Relaxed surfaces of NaSr15Ir8Ta8O48 (I-4)

Miller indices refer to the conventional cell with roughly a = 11.2 Å, c = 16.0 Å. A slab's termination, or an adsorbate's site, needn't be the most stable one. Unless it was free, the lattice is the bulk crystal's, which may come from another functional.

A (001) slab (16 Ir, 2 Na, 96 O, 30 Sr and 16 Ta atoms), relaxed in r2SCAN with the first 80 atoms held:
160
Lattice="11.2212 0 0 0 11.2212 0 0 0 29.5731" pbc="T T F"
Sr 0 0 11.726
O 8.581 0.007 11.729
Sr 2.825 2.791 11.692
O 2.968 5.599 11.733
O 8.253 5.623 11.733
Sr 8.396 8.431 11.692
O 2.641 11.214 11.729
Sr 5.611 0 11.762
O 11.209 2.643 11.791
Sr 8.401 2.786 11.832
O 5.603 2.97 11.795
Sr 0 5.611 11.762
Sr 5.611 5.611 11.798
O 5.618 8.251 11.795
Sr 2.82 8.436 11.832
O 0.012 8.579 11.791
O 6.802 1.245 13.637
O 1.579 3.987 13.647
O 10.032 4.375 13.641
O 1.19 6.846 13.641
O 9.642 7.235 13.647
O 4.419 9.976 13.637
O 4.04 1.619 13.654
O 7.181 9.602 13.654
Ir 8.414 0.003 13.756
Ta 0 2.805 13.758
Ta 5.61 2.84 13.782
O 7.209 3.976 13.837
Ir 2.807 5.609 13.761
Ir 8.414 5.612 13.761
O 4.012 7.245 13.837
Ta 0 8.417 13.758
Ta 5.611 8.381 13.782
Ir 2.807 11.218 13.756
O 1.193 1.236 13.867
O 9.647 1.62 13.873
O 4.415 4.375 13.891
O 6.806 6.847 13.891
O 1.574 9.601 13.873
O 10.028 9.985 13.867
Sr 5.611 0 15.72
O 5.614 2.609 15.729
Sr 2.827 2.829 15.682
O 0.008 2.962 15.724
O 11.213 8.259 15.724
Sr 8.394 8.393 15.682
O 5.607 8.612 15.729
Sr 0 0 15.753
O 8.259 0.008 15.782
Sr 8.393 2.827 15.824
Sr 0 5.611 15.786
O 2.609 5.607 15.777
Na 5.611 5.611 15.753
O 8.612 5.614 15.777
Sr 2.829 8.394 15.824
O 2.962 11.213 15.782
O 9.985 1.193 17.639
O 1.62 1.574 17.634
O 6.847 4.415 17.615
O 4.375 6.806 17.615
O 9.601 9.647 17.634
O 1.236 10.028 17.639
Ta 2.805 0 17.748
Ta 8.417 0 17.748
Ir 5.612 2.807 17.745
O 3.976 4.012 17.669
Ta 2.84 5.611 17.724
Ta 8.381 5.61 17.724
O 7.245 7.209 17.669
Ir 5.609 8.414 17.745
Ir 0.003 2.807 17.75
Ir 11.218 8.414 17.75
O 4.375 1.19 17.865
O 7.235 1.579 17.859
O 9.602 4.04 17.853
O 1.245 4.419 17.869
O 9.976 6.802 17.869
O 1.619 7.181 17.853
O 3.987 9.642 17.859
O 6.846 10.032 17.865
O 5.625 2.743 7.677
O 0.017 3.039 7.687
O 11.204 8.182 7.687
O 5.596 8.479 7.677
O 3.019 0.037 7.772
Sr 2.726 2.792 7.847
O 2.709 5.624 7.765
O 8.513 5.597 7.765
Sr 8.495 8.429 7.847
O 8.202 11.184 7.772
Sr 5.611 0 7.943
Sr 8.484 2.782 7.944
Sr 0 5.611 7.914
Sr 5.611 5.611 7.888
Sr 2.737 8.439 7.944
Na 0 0 8.052
O 9.961 1.225 9.595
O 3.997 4.038 9.634
O 7.224 7.184 9.634
O 1.26 9.996 9.595
Ta 8.44 0.003 9.691
O 1.611 1.58 9.668
Ir 5.609 2.81 9.714
Ir 11.219 2.817 9.711
O 6.842 4.419 9.653
Ta 2.816 5.611 9.725
Ta 8.405 5.61 9.725
O 4.379 6.803 9.653
Ir 0.002 8.405 9.711
Ir 5.612 8.411 9.714
O 9.61 9.641 9.668
Ta 2.781 11.219 9.691
O 7.23 1.577 9.833
O 9.604 4.048 9.84
O 1.617 7.173 9.84
O 3.991 9.644 9.833
O 4.365 1.201 9.872
O 1.251 4.414 9.854
O 9.97 6.807 9.854
O 6.857 10.02 9.872
O 2.631 0.021 19.761
O 0.01 2.641 19.754
Sr 2.803 2.819 19.794
O 5.609 2.982 19.75
Sr 0 5.611 19.833
O 2.984 5.616 19.759
Sr 5.611 5.611 19.819
O 8.237 5.605 19.759
O 5.612 8.24 19.75
Sr 8.418 8.402 19.794
O 11.211 8.581 19.754
O 8.59 11.201 19.761
Sr 0 0 19.873
Sr 5.611 0 19.862
Sr 8.418 2.817 19.895
Sr 2.803 8.404 19.895
O 6.956 1.416 21.615
O 4.223 1.45 21.615
Ta 0.012 2.779 21.611
Ta 5.6 2.841 21.607
O 1.39 4.164 21.619
O 9.877 4.197 21.625
O 1.344 7.024 21.625
O 9.831 7.057 21.619
Ta 5.621 8.38 21.607
Ta 11.209 8.442 21.611
O 4.265 9.806 21.615
O 6.998 9.771 21.615
Ir 2.809 -0.001 21.707
Ir 8.412 0.001 21.707
Ir 2.803 5.613 21.709
Ir 8.419 5.608 21.709
O 1.367 1.416 21.787
O 9.824 1.455 21.774
O 4.242 4.198 21.78
O 7.01 4.156 21.785
O 6.979 7.023 21.78
O 4.212 7.065 21.785
O 1.397 9.766 21.774
O 9.854 9.805 21.787

A (001) slab (16 Ir, 2 Na, 96 O, 30 Sr and 16 Ta atoms), relaxed in r2SCAN with the first 80 atoms held:
160
Lattice="11.2212 0 0 0 11.2212 0 0 0 29.5585" pbc="T T F"
Sr 5.611 0 11.727
O 5.614 2.609 11.737
Sr 2.827 2.829 11.69
O 0.008 2.962 11.731
O 11.213 8.259 11.731
Sr 8.394 8.393 11.69
O 5.607 8.612 11.737
Sr 0 0 11.761
O 8.259 0.008 11.79
Sr 8.393 2.827 11.832
Sr 0 5.611 11.794
O 2.609 5.607 11.785
Na 5.611 5.611 11.761
O 8.612 5.614 11.785
Sr 2.829 8.394 11.832
O 2.962 11.213 11.79
O 9.985 1.193 13.647
O 1.62 1.574 13.641
O 6.847 4.415 13.623
O 4.375 6.806 13.623
O 9.601 9.647 13.641
O 1.236 10.028 13.647
O 3.976 4.012 13.677
Ta 2.84 5.611 13.732
Ta 8.381 5.61 13.732
O 7.245 7.209 13.677
Ta 2.805 0 13.756
Ta 8.417 0 13.756
Ir 0.003 2.807 13.758
Ir 5.612 2.807 13.753
Ir 5.609 8.414 13.753
Ir 11.218 8.414 13.758
O 4.375 1.19 13.872
O 7.235 1.579 13.867
O 9.602 4.04 13.86
O 1.245 4.419 13.876
O 9.976 6.802 13.876
O 1.619 7.181 13.86
O 3.987 9.642 13.867
O 6.846 10.032 13.872
O 2.643 0.012 15.723
Sr 2.786 2.82 15.682
O 2.97 5.618 15.719
Sr 5.611 5.611 15.715
O 8.251 5.603 15.719
Sr 8.436 8.401 15.682
O 8.579 11.209 15.723
Sr 0 0 15.788
Sr 5.611 0 15.752
O 0.007 2.641 15.784
Sr 8.431 2.825 15.821
O 5.623 2.968 15.78
Sr 0 5.611 15.752
O 5.599 8.253 15.78
Sr 2.791 8.396 15.821
O 11.214 8.581 15.784
O 6.8 1.235 17.631
O 4.032 1.624 17.637
O 1.571 3.992 17.643
O 10.029 4.366 17.627
O 1.192 6.855 17.627
O 9.65 7.229 17.643
O 7.189 9.597 17.637
O 4.421 9.986 17.631
Ta 5.61 2.806 17.748
Ir 2.803 5.614 17.746
Ir 8.418 5.607 17.746
Ta 5.611 8.415 17.748
Ir 2.804 0.001 17.751
O 9.623 1.634 17.827
Ta 0.001 2.77 17.771
Ta -0.001 8.451 17.771
O 1.599 9.587 17.827
Ir 8.418 11.22 17.751
O 1.196 1.236 17.881
O 7.184 3.991 17.862
O 4.418 4.374 17.857
O 6.803 6.847 17.857
O 4.037 7.23 17.862
O 10.026 9.985 17.881
O 8.493 0.009 7.654
O 2.89 5.593 7.659
O 8.331 5.628 7.659
O 2.728 11.213 7.654
O 11.211 2.71 7.756
O 5.6 2.903 7.767
O 5.622 8.318 7.767
O 0.01 8.511 7.756
Sr 0 0 7.921
Sr 5.611 0 7.914
Sr 2.836 2.814 7.87
Sr 8.4 2.78 7.946
Sr 0 5.611 7.892
Sr 2.821 8.442 7.946
Sr 8.385 8.407 7.87
Sr 5.611 5.611 7.963
O 6.813 1.248 9.641
O 1.564 4.005 9.645
O 10.021 4.371 9.637
O 1.2 6.85 9.637
O 9.658 7.217 9.645
O 4.408 9.973 9.641
Ir 8.412 0.003 9.71
O 4.056 1.598 9.653
Ta 11.218 2.811 9.724
Ir 2.803 5.609 9.713
Ir 8.419 5.612 9.713
Ta 0.003 8.41 9.724
O 7.165 9.623 9.653
Ir 2.809 11.218 9.71
O 1.198 1.248 9.821
O 9.657 1.614 9.825
Ta 5.614 2.833 9.752
O 7.196 3.986 9.799
O 4.396 4.352 9.841
O 6.825 6.869 9.841
O 4.025 7.235 9.799
Ta 5.607 8.388 9.752
O 1.564 9.608 9.825
O 10.023 9.973 9.821
O 8.229 0.001 19.745
O 2.644 5.603 19.749
O 8.577 5.618 19.749
O 2.992 11.22 19.745
O 5.589 2.646 19.76
Sr 2.786 2.783 19.804
O 11.21 3.027 19.764
Sr 0 5.611 19.815
O 0.011 8.194 19.764
Sr 8.435 8.438 19.804
O 5.633 8.575 19.76
Na 0 0 19.941
Sr 5.611 0 19.92
Sr 8.433 2.788 19.896
Sr 5.611 5.611 19.859
Sr 2.788 8.433 19.896
Ta 2.789 0.009 21.594
O 1.44 1.397 21.636
O 4.164 4.222 21.623
O 7.028 4.258 21.62
Ta 2.772 5.6 21.605
Ta 8.449 5.621 21.605
O 4.194 6.963 21.62
O 7.057 6.999 21.623
O 9.782 9.824 21.636
Ta 8.433 11.213 21.594
O 9.807 1.361 21.65
Ir 5.61 2.799 21.707
Ir 11.218 2.793 21.705
Ir 0.003 8.428 21.705
Ir 5.611 8.423 21.707
O 1.415 9.86 21.65
O 4.184 1.368 21.775
O 7.065 1.392 21.77
O 1.416 4.236 21.773
O 9.771 4.214 21.779
O 1.451 7.008 21.779
O 9.805 6.986 21.773
O 4.157 9.83 21.77
O 7.037 9.853 21.775

A (110) slab (16 Ir, 2 Na, 96 O, 30 Sr and 16 Ta atoms), relaxed in r2SCAN with the first 65 atoms held:
160
Lattice="11.2548 0 0 -0.0672 11.2546 0 0 0 29.5991" pbc="T T F"
Sr 11.204 0.049 11.732
O 5.503 2.541 11.732
O 10.973 2.694 11.734
O 11.106 8.171 11.737
O 5.3 8.32 11.732
O 1.27 4.279 13.423
O 6.905 4.278 13.409
O 1.274 9.886 13.381
O 6.87 9.907 13.415
O 1.481 1.524 13.547
O 9.71 9.734 13.543
O 4.134 4.117 13.578
O 7.046 7.129 13.566
Ir 2.811 0.002 13.686
Ir 8.445 -0.001 13.684
Ta -0.017 2.779 13.708
Ta 5.611 2.814 13.684
Ir 2.776 5.626 13.685
Ir 8.408 5.625 13.68
Ta 5.577 8.44 13.684
Ta -0.05 8.475 13.709
O 7.093 1.515 13.79
O 9.76 4.111 13.795
O 1.42 7.136 13.805
O 4.107 9.752 13.807
O 9.954 1.333 13.948
O 4.278 6.979 13.949
O 4.313 1.351 13.965
O 9.904 6.985 13.955
O 0.253 2.972 15.642
O 5.72 3.079 15.636
Sr 0.018 5.581 15.643
O 5.852 8.555 15.635
O 0.041 8.722 15.639
Na 0 0 15.667
Sr 2.825 2.741 15.666
Sr 8.45 2.788 15.667
O 2.668 5.351 15.7
O 8.142 5.516 15.698
Sr 5.594 5.627 15.667
Sr 8.463 8.413 15.668
Sr 2.738 8.467 15.667
O 8.217 10.984 15.692
O 2.466 11.161 15.696
Sr 5.607 11.203 15.692
O 4.262 1.31 17.379
O 9.914 1.292 17.387
O 4.235 6.935 17.385
O 9.862 6.933 17.37
O 7.135 1.47 17.54
O 9.715 4.153 17.544
O 1.46 7.09 17.527
O 4.06 9.792 17.529
Ta 2.779 0 17.626
Ta 8.476 0.001 17.626
Ta 8.407 5.627 17.65
Ir 5.579 8.445 17.65
Ir 11.202 8.443 17.649
Ir -0.016 2.81 17.651
Ir 5.612 2.813 17.655
Ta 2.781 5.628 17.651
O 1.512 1.487 17.792
O 4.1 4.167 17.768
O 7.096 7.096 17.756
O 9.673 9.765 17.787
O 5.702 2.832 7.639
O 0.201 2.897 7.643
O 0.099 8.64 7.638
O 2.521 5.402 7.733
O 8.279 5.49 7.718
O 5.746 8.72 7.651
O 2.556 11.134 7.729
O 8.22 11.075 7.726
Sr 2.733 8.465 7.849
Sr 2.802 2.827 7.873
Sr 8.247 2.886 7.866
Sr 0.014 5.424 7.906
Sr 8.256 8.445 7.873
Sr 0.001 11.144 7.87
Sr 5.64 11.193 7.873
Na 5.671 5.324 8.002
O 4.3 6.872 9.393
O 4.313 1.24 9.491
O 9.947 1.251 9.459
O 9.913 6.878 9.465
O 9.667 4.093 9.631
Ta 2.819 5.638 9.627
Ta 8.391 5.633 9.633
O 1.541 7.159 9.644
O 3.987 9.719 9.638
Ta 8.456 0.003 9.668
O 7.17 1.499 9.658
Ir -0.018 2.801 9.67
Ir 5.602 2.777 9.668
O 4.028 4.08 9.731
Ir -0.048 8.427 9.662
Ir 5.562 8.443 9.653
O 9.628 9.722 9.723
Ta 2.749 11.253 9.681
O 1.557 1.514 9.755
O 7.151 7.159 9.754
O 6.923 4.326 9.893
O 1.267 4.375 9.947
O 1.221 10.006 9.908
O 6.856 10.004 9.922
Sr 5.606 0 11.722
O 3.035 0.091 11.672
O 8.581 0.213 11.666
Sr 2.765 2.864 11.705
Sr 8.385 2.874 11.704
Sr 11.193 5.628 11.723
Sr 5.561 5.685 11.67
O 8.615 5.723 11.66
O 2.932 5.842 11.657
Sr 8.41 8.427 11.707
Sr 2.69 8.457 11.712
O 1.322 4.336 17.968
O 6.96 4.326 17.972
O 1.319 9.925 18.003
O 6.918 9.968 17.962
O 3.107 0.129 19.645
O 8.577 0.299 19.647
O 5.483 2.558 19.647
O 10.961 2.674 19.644
O 8.688 5.766 19.648
O 11.076 8.171 19.642
O 5.307 8.312 19.643
Sr 11.212 0.008 19.711
Sr 2.776 2.787 19.744
Sr 8.364 2.851 19.737
O 2.91 5.925 19.65
Sr 8.36 8.44 19.739
Sr 2.71 8.498 19.738
Sr 5.579 11.233 19.75
Sr -0.016 5.601 19.785
Sr 5.551 5.635 19.756
O 1.33 4.164 21.435
O 6.945 4.184 21.435
O 1.281 9.814 21.429
O 6.921 9.799 21.434
O 1.336 1.426 21.505
Ta 5.562 2.761 21.5
Ta 11.162 2.776 21.496
O 4.208 4.188 21.505
O 6.931 7.06 21.51
Ta 5.501 8.414 21.497
Ta 11.156 8.394 21.492
O 9.8 9.816 21.494
Ir 2.785 0 21.578
O 6.972 1.43 21.638
O 9.832 4.192 21.621
Ir 2.759 5.622 21.584
Ir 8.382 5.629 21.581
O 1.312 7.059 21.636
O 4.169 9.82 21.627
Ir 8.352 11.25 21.582
O 4.199 1.443 21.771
O 9.843 1.422 21.783
O 4.185 7.05 21.776
O 9.795 7.071 21.772

A (101) slab (16 Ir, 2 Na, 96 O, 30 Sr and 16 Ta atoms), relaxed in r2SCAN with the first 84 atoms held:
160
Lattice="11.2212 0 0 -5.6106 9.7567 0 0 0 33.762" pbc="T T F"
Ir -0.003 3.282 12.293
Ir 5.609 3.286 12.296
Ir -2.807 8.166 12.29
Ir 2.807 8.162 12.296
O 1.619 2.49 13.243
O -1.193 7.362 13.241
O 7.245 2.656 13.325
O 5.607 5.049 13.293
Sr 0 0.039 13.44
Sr 2.829 4.847 13.417
O 4.419 7.545 13.38
O 2.97 0.07 13.453
Sr 5.611 0.068 13.461
O 8.251 0.061 13.465
O -1.245 2.258 13.543
Sr -2.827 4.962 13.5
O -0.008 4.851 13.585
O 1.574 7.137 13.552
O 4.375 2.468 13.686
O -4.04 7.317 13.677
Ta 2.84 1.691 14.601
Ta 8.381 1.691 14.602
Ta 0 6.55 14.587
Ta 5.611 6.51 14.602
O 1.245 0.888 15.493
O 4.012 5.811 15.5
O 6.847 1.093 15.642
O -1.579 5.961 15.618
O 0.012 8.252 15.585
Sr 0 3.277 15.716
O 2.609 3.283 15.724
Na 5.611 3.304 15.735
O 8.612 3.286 15.719
Sr 2.82 8.137 15.679
O 9.602 0.683 15.813
O 6.806 5.538 15.795
Sr -2.825 8.248 15.763
O 3.976 0.817 15.941
O 1.19 5.742 15.939
O 5.618 8.061 15.851
Ir 0.003 0.058 16.88
Ir 5.612 0.062 16.883
Ir -2.807 4.935 16.88
Ir 2.807 4.933 16.882
O 4.415 4.116 17.817
O 1.624 9.019 17.822
O 0.008 1.805 17.918
Sr 8.393 1.645 17.972
O -1.19 4.321 17.96
Sr 5.611 6.539 18.009
O -2.968 6.599 18.037
Sr 0 6.569 18.03
O -3.991 9.201 17.956
Sr 2.827 1.762 18.052
O 2.968 6.586 18.056
O -1.235 8.791 18.138
O 5.614 1.598 18.204
O 7.209 3.932 18.174
O 1.579 4.093 18.275
O 4.374 8.977 18.265
Ta 5.61 3.324 19.135
Ta 0 3.323 19.178
Ta -2.806 8.202 19.178
Ta 2.806 8.202 19.177
O 9.647 2.548 20.081
O 1.235 7.422 20.084
O 4.04 2.726 20.208
O 5.603 5.024 20.172
O -4.374 7.605 20.216
O 2.962 0.049 20.315
Sr 0 0.078 20.325
Sr 5.611 0.105 20.344
O 8.259 0.058 20.301
Sr 8.401 4.888 20.301
O 1.193 2.332 20.398
O -0.012 4.839 20.442
Sr 2.825 5.004 20.377
O -1.624 7.203 20.406
O 6.802 2.524 20.523
O 3.991 7.391 20.531
Ir 2.807 1.709 21.476
Ir 8.414 1.713 21.471
Ir -0.001 6.59 21.476
Ir 5.607 6.586 21.473
Sr 2.924 8.963 8.275
O 1.555 4.527 8.439
Ir 0.784 6.306 8.525
Ir 4.946 6.276 8.531
O 4.218 4.506 8.557
O 10.129 0.9 8.653
O 2.869 6.65 8.672
Sr 6.004 2.961 8.761
O 8.469 3.441 8.814
O 6.937 5.841 8.796
Sr -2.754 8.238 8.835
O 0.141 8.165 8.76
O 4.463 0.985 8.924
Sr -0.317 3.177 8.923
O 5.556 8.092 8.885
O -1.218 5.809 8.987
O 1.648 0.57 9.14
O 7.183 0.836 9.226
Ta 0.026 0.061 9.909
Ta 8.36 4.972 9.866
Ta 2.815 5.019 9.958
Ta 0.036 9.747 9.962
O 6.88 4.115 10.929
O -1.579 8.933 10.928
Sr 2.88 1.555 11.048
O 1.306 4.216 11.016
O 4.018 9.131 11.022
O -0.029 1.694 11.06
O 3.98 3.877 11.144
Sr 8.44 1.719 11.158
O -2.921 6.555 11.151
O -1.586 4.121 11.265
O 2.979 6.404 11.311
Sr -0.078 6.464 11.287
Sr 5.685 6.628 11.33
O 1.163 8.729 11.346
O 5.613 1.489 11.366
O -4.436 8.891 11.397
Sr -2.737 8.15 22.406
Sr 2.741 8.277 22.423
O 10.032 0.936 22.515
O 4.414 1.048 22.497
O 8.518 3.45 22.45
O 7.219 5.918 22.5
O 1.649 6.011 22.46
O 0.021 8.332 22.539
O 1.544 0.48 22.575
O 2.631 3.366 22.655
Sr 5.551 3.374 22.717
O 4.344 5.622 22.659
O -1.238 5.811 22.843
O 5.48 8.098 22.841
O 7.198 0.853 22.909
Sr 0.006 3.342 22.869
Ta 0.025 0.12 23.804
Ta 5.582 0.167 23.783
Ta -2.713 4.877 23.771
Ta 2.715 4.979 23.834
O 6.936 4.203 24.604
O 0.56 1.611 24.72
O 4.072 4.154 24.849
O 1.282 4.403 24.81
Sr 5.583 6.195 24.803
O -1.717 9.311 24.792
O 5.55 1.677 24.874
O -1.612 3.826 24.86
Sr 2.961 2.024 25.002
Sr 8.01 2.022 25.148
O 3.992 9.666 25.126
O 3.093 6.582 25.167
Ir -3.006 8.097 25.318
Ir 2.685 8.368 25.312
O -2.692 6.298 25.409
O -4.743 8.679 25.43
O 0.984 9.02 25.395
Na -0.368 5.491 25.734

A (100) slab (16 Ir, 2 Na, 96 O, 30 Sr and 16 Ta atoms), relaxed in r2SCAN with the first 64 atoms held:
160
Lattice="11.2212 0 0 0 15.9642 0 0 0 26.2952" pbc="T T F"
Na 0 0 11.74
Ir 2.804 1.992 11.738
Ir 8.418 1.992 11.741
Sr 0 3.955 11.74
O 2.643 4.02 11.728
Sr 5.611 3.991 11.74
Ta 2.805 5.987 11.74
Ta 8.417 5.987 11.739
Sr 0 7.982 11.74
O 2.962 7.953 11.748
Sr 5.611 8.015 11.74
O 8.259 7.953 11.731
Ir 2.807 9.979 11.743
Ir 8.414 9.979 11.736
Sr 0 12.009 11.74
O 2.641 12.006 11.747
Sr 5.611 11.973 11.74
O 8.581 12.006 11.732
Ta 2.77 13.993 11.74
Ta 8.451 13.993 11.739
O 3.001 15.94 11.737
Sr 5.611 15.931 11.74
O 8.22 15.94 11.743
O 8.579 4.02 11.752
O 6.846 5.87 12.929
O 1.236 6.096 12.933
O 6.855 13.849 12.932
O 1.236 14.102 12.935
O 10.026 1.862 12.976
O 4.421 2.112 12.975
O 10.028 9.868 12.976
O 4.419 10.098 12.985
O 3.987 5.876 13.319
O 9.601 6.102 13.314
O 3.992 13.865 13.311
O 9.587 14.048 13.338
O 1.599 1.916 13.374
O 7.189 2.106 13.364
O 1.574 9.863 13.36
O 7.181 10.082 13.359
O 5.607 8.006 14.349
O 5.619 0.029 14.388
O 11.214 3.958 14.38
O 0.012 11.944 14.382
Sr 8.438 0.071 14.522
Ta -0.001 1.971 14.51
Ta 5.611 1.995 14.546
Ir 5.609 5.99 14.547
Ir 11.218 5.985 14.547
Ta 0 9.977 14.544
Sr 2.82 11.903 14.525
Sr 8.396 12.043 14.53
Ir 0.001 13.972 14.543
Ir 5.614 13.967 14.543
Sr 2.782 15.893 14.523
Sr 2.791 3.921 14.565
Sr 8.436 4.061 14.56
Sr 2.829 7.911 14.567
Sr 8.394 8.053 14.568
Ta 5.611 9.953 14.58
O 0.003 0.024 14.741
O 5.599 3.962 14.708
O 11.213 8.011 14.702
O 5.618 11.94 14.71
O 9.565 5.925 7.724
O 3.929 6.022 7.722
O 9.543 13.911 7.734
O 3.938 14.017 7.724
O 7.239 1.954 7.928
O 7.264 9.93 7.929
O 1.647 10.027 7.941
O 1.633 2.027 7.977
O 11.057 0.044 8.773
O 5.467 3.933 8.838
Sr 8.437 4.015 8.821
Sr 2.773 4.088 8.805
Sr 2.811 7.941 8.82
Sr 8.418 7.858 8.799
O 11.095 8.038 8.819
O 5.484 11.914 8.81
Sr 8.414 12.012 8.843
Sr 2.811 12.09 8.824
Sr 8.424 15.862 8.835
Ir 5.408 5.985 8.895
Ir 11.038 5.974 8.905
O 5.436 8.058 8.945
Ir 5.419 13.972 8.892
Ir 11.009 13.971 8.913
Sr 2.796 15.921 8.853
O 5.436 0.07 8.972
Ta 5.747 2.009 9.029
O 11.078 3.904 9.017
Ta 0.143 9.963 9.031
Ta 5.757 9.993 9.011
O 11.043 11.9 8.991
Ta 0.135 1.929 9.085
O 9.526 1.939 9.999
O 3.952 2.077 10.028
O 9.572 9.876 10.032
O 3.975 10.061 10.042
O 7.302 5.912 10.117
O 1.687 6.066 10.124
O 7.301 13.9 10.127
O 1.697 14.008 10.103
O 6.707 2.058 10.631
O 1.099 9.916 10.632
O 6.717 10.045 10.614
O 1.076 1.841 10.68
O 4.572 5.942 10.701
O 10.183 6.041 10.7
O 4.557 13.895 10.686
O 10.194 14.097 10.723
O 3.847 1.9 15.586
O 9.452 2.07 15.586
O 7.317 6.052 15.632
O 3.826 9.921 15.56
O 9.466 10.074 15.59
O 1.713 13.885 15.646
O 7.32 14.056 15.647
O 1.698 5.903 15.656
O 6.729 1.899 16.163
O 1.12 2.106 16.152
O 10.048 5.867 16.231
O 4.413 6.083 16.195
O 6.743 9.861 16.155
O 1.133 10.083 16.151
O 10.057 13.854 16.246
O 4.448 14.079 16.236
Ta 2.686 5.995 17.248
Ta 2.672 13.953 17.248
Ta 8.226 6.026 17.263
Ta 8.27 13.978 17.25
Ir 3.002 2.012 17.384
Ir 8.609 1.99 17.389
O 3.049 4.066 17.373
O 8.471 4.059 17.398
O 2.814 7.945 17.355
O 8.697 7.91 17.357
Ir 3.018 9.975 17.386
Ir 8.607 9.951 17.378
O 3.067 12.042 17.372
O 8.467 12.023 17.389
O 2.873 15.905 17.396
O 8.648 15.89 17.38
Sr 0.045 0.095 17.456
Sr 5.577 0.077 17.493
Sr 5.637 3.934 17.465
Sr 11.186 3.937 17.474
Sr 0.051 8.046 17.472
Sr 5.668 11.83 17.489
Sr 11.19 11.886 17.497
Na 5.528 8.025 17.636
O 1.18 5.942 18.348
O 6.741 6.037 18.33
O 1.168 13.922 18.34
O 6.763 13.993 18.34
O 4.468 1.993 18.57
O 10.081 2.009 18.564
O 4.387 9.947 18.61
O 10.085 9.975 18.556
